Relaxed point defects in SbSiTe3 (R-3)

Each is one defect in a periodic cell, named by the atoms that it adds and removes. Nearby atoms may have rearranged, and its site needn't be the most stable one. Unless it was free, the lattice is the bulk crystal's, which may come from another functional.

One Te vacancy (Sb10Si10Te29), relaxed in r2SCAN+rVV10:
49
Lattice="0 -8.3187 -7.2121 10.8063 -6.239 0 -3.6021 -10.3983 7.2121" pbc="T T T"
Te 8.413 -14.56 -5.568
Te 4.801 -12.485 -5.591
Te 1.153 -10.53 -5.535
Si 3.61 -10.438 -4.74
Sb -0.016 -12.479 -3.724
Sb 3.568 -14.596 -3.637
Sb 7.171 -12.495 -3.607
Sb 0.001 -8.284 -3.572
Sb 3.623 -6.214 -3.574
Si 7.202 -16.652 -2.5
Si 0.042 -4.159 -2.472
Si 3.588 -10.426 -2.436
Si -0.253 -16.242 -2.309
Te 6.049 -18.728 -1.674
Te 2.279 -16.591 -1.711
Te 2.33 -12.483 -1.711
Te 9.634 -12.471 -1.67
Te -1.192 -10.405 -1.698
Te 9.645 -8.322 -1.675
Te 6.008 -14.591 -1.649
Te 5.984 -10.452 -1.599
Te 2.422 -8.348 -1.61
Te 6.057 -6.235 -1.615
Te 2.419 -4.16 -1.601
Te 8.355 -10.364 1.509
Te 4.833 -20.805 1.634
Te 1.136 -18.747 1.641
Te 4.775 -16.707 1.616
Te -2.344 -16.626 1.608
Te 8.423 -14.585 1.557
Te -2.333 -12.533 1.591
Te 4.779 -8.316 1.605
Te 1.203 -6.287 1.592
Te 1.276 -14.571 1.686
Te 4.92 -12.553 1.734
Te 1.17 -10.346 1.739
Si 7.245 -20.806 2.434
Si 7.186 -8.309 2.406
Si 3.655 -14.633 2.507
Si -0.032 -8.268 2.615
Sb 7.255 -16.641 3.532
Sb 7.226 -12.512 3.513
Sb 3.638 -18.735 3.605
Sb 0.028 -12.4 3.646
Sb 3.55 -10.314 3.695
Si 3.657 -14.564 4.81
Te 6.088 -14.556 5.545
Te -1.19 -10.283 5.488
Te 2.459 -12.476 5.609

One Te vacancy (Sb10Si10Te29, charge -1, atomic moments summing to 0.5 μB), relaxed in r2SCAN+rVV10:
49
Lattice="0 -8.3187 -7.2121 10.8063 -6.239 0 -3.6021 -10.3983 7.2121" pbc="T T T"
Te 8.407 -14.552 -5.596
Te 4.789 -12.467 -5.61
Te 1.156 -10.494 -5.569
Si 3.58 -10.425 -4.77
Sb -0.211 -12.594 -3.692
Sb 3.524 -14.592 -3.629
Sb 7.16 -12.486 -3.615
Sb 0.021 -8.345 -3.627
Sb 3.632 -6.22 -3.576
Si 7.181 -16.62 -2.521
Si 3.533 -10.474 -2.463
Si 0.035 -4.171 -2.455
Si -0.185 -16.278 -2.208
Te 6.061 -18.705 -1.69
Te 2.367 -16.649 -1.727
Te 5.998 -14.567 -1.658
Te 2.263 -12.526 -1.723
Te 9.622 -12.478 -1.682
Te -1.222 -10.409 -1.727
Te 9.645 -8.331 -1.659
Te 5.935 -10.47 -1.64
Te 2.385 -8.396 -1.614
Te 6.085 -6.21 -1.639
Te 2.415 -4.187 -1.576
Te 8.313 -10.35 1.483
Te 4.853 -20.794 1.636
Te 4.805 -16.694 1.64
Te -2.338 -16.614 1.607
Te 8.442 -14.54 1.644
Te 4.872 -12.56 1.649
Te -2.33 -12.516 1.613
Te 4.762 -8.301 1.557
Te 1.156 -6.299 1.639
Te 1.166 -18.742 1.655
Te 1.248 -14.61 1.704
Te 1.154 -10.368 1.759
Si 7.153 -8.275 2.383
Si 7.26 -20.795 2.451
Si 3.658 -14.593 2.465
Si -0.02 -8.298 2.699
Sb 3.657 -18.723 3.604
Sb 7.263 -16.564 3.595
Sb 7.463 -12.344 3.606
Sb 3.601 -10.4 3.605
Sb 0.017 -12.415 3.661
Si 3.708 -14.548 4.771
Te -1.17 -10.318 5.529
Te 6.128 -14.512 5.569
Te 2.498 -12.469 5.582
